Relaxed point defects in Mo35WN19 (Cm)

Each is one defect in a periodic cell, named by the atoms that it adds and removes. Nearby atoms may have rearranged, and its site needn't be the most stable one. Unless it was free, the lattice is the bulk crystal's, which may come from another functional.

One N vacancy (Mo70N37W2), relaxed in r2SCAN:
109
Lattice="-8.8938 3.0116 -0.0026 0 12.0465 0 -0.012 -6.0232 -12.1671" pbc="T T T"
Mo -2.965 -4.465 -12.158
Mo -8.897 -1.559 -12.157
Mo -2.977 -1.557 -12.164
Mo -5.936 -1.47 -12.161
Mo -2.968 4.469 -12.161
Mo -5.936 7.497 -12.159
Mo -8.899 7.58 -12.16
Mo -4.558 -3.017 -10.326
Mo -7.532 -0.011 -10.333
Mo -1.617 -0.002 -10.348
Mo -7.252 3.014 -10.321
Mo -4.559 3.012 -10.346
Mo -7.53 6.03 -10.336
Mo -1.606 6.021 -10.328
Mo -1.306 -3.012 -10.077
Mo -4.286 0.002 -10.106
N -5.899 1.377 -10.05
N -8.875 1.627 -10.062
Mo -1.309 3.016 -10.088
N -8.88 4.397 -10.066
Mo -4.286 6.021 -10.092
Mo -7.245 9.035 -10.139
N -8.861 -1.641 -10.012
N -2.929 -1.639 -10.02
N -5.892 -1.383 -10.02
N -2.929 1.636 -10.026
N -2.933 4.391 -10.016
N -5.9 4.648 -10.05
N -5.897 7.402 -10.018
N -8.861 7.662 -10.013
N -2.929 7.653 -10.011
N -7.379 3.016 -8.192
N -7.411 -0.024 -8.102
N -1.506 0.002 -8.116
N -4.439 3.009 -8.107
N -7.413 6.048 -8.102
N -1.481 6.023 -8.099
N -4.444 9.035 -8.098
Mo -5.907 -1.478 -7.858
Mo -2.937 -1.528 -7.864
Mo -0.025 -1.532 -7.89
Mo -5.857 1.42 -7.867
Mo -2.953 1.527 -7.872
Mo -0.028 1.532 -7.891
Mo -2.97 4.505 -7.868
Mo -5.857 4.605 -7.869
Mo -8.889 7.538 -7.851
Mo -5.913 7.504 -7.86
Mo -2.953 7.546 -7.856
Mo -8.884 10.53 -7.853
Mo -4.424 -0.002 -6.115
W -7.384 3.011 -6.08
Mo -1.479 3.013 -6.123
Mo -4.431 6.029 -6.117
W -7.396 9.036 -6.12
Mo -1.473 9.034 -6.125
Mo -7.414 0.012 -6.019
Mo -1.466 0.006 -6.031
Mo -4.45 3.009 -6.022
Mo -7.415 6.012 -6.019
Mo -1.484 6.018 -6.025
Mo -4.446 9.037 -6.024
Mo -8.891 1.528 -4.278
Mo -5.926 1.492 -4.271
Mo -2.957 1.522 -4.281
Mo -8.891 4.497 -4.275
Mo -5.926 4.529 -4.273
Mo -2.961 4.503 -4.282
Mo -8.895 7.543 -4.29
Mo -5.92 7.511 -4.284
Mo -2.965 7.549 -4.282
Mo -0.005 7.512 -4.288
Mo -2.964 10.518 -4.282
Mo -5.921 10.564 -4.283
N -4.432 0.002 -4.04
N -7.397 3.012 -3.995
N -1.469 3.012 -4.045
N -4.434 6.022 -4.043
N -7.399 9.036 -4.042
N -1.471 9.035 -4.048
N -5.951 1.381 -2.126
N -0.029 1.379 -2.124
N -2.983 1.64 -2.13
N -2.985 4.387 -2.134
N -5.952 4.643 -2.129
N -0.02 4.648 -2.141
N -5.955 7.399 -2.142
N -0.024 7.403 -2.143
N -2.993 7.656 -2.138
Mo -4.607 9.033 -2.059
N -2.995 10.412 -2.132
N -5.95 10.672 -2.141
N -0.028 10.664 -2.127
Mo -1.638 -0.003 -2.036
Mo -4.597 3.012 -2.044
Mo -7.568 6.022 -2.036
Mo -1.633 6.024 -2.05
Mo -7.566 12.045 -2.046
Mo -7.29 3.012 -1.812
Mo -1.354 3.014 -1.823
Mo -4.307 6.017 -1.826
Mo -7.276 9.038 -1.813
Mo -1.361 9.037 -1.826
Mo -4.304 12.057 -1.821
Mo -5.915 7.451 -0.008
Mo -8.886 7.559 -0.008
Mo -2.965 7.575 0
Mo -8.89 10.511 -0.01
Mo -5.912 10.614 -0.008
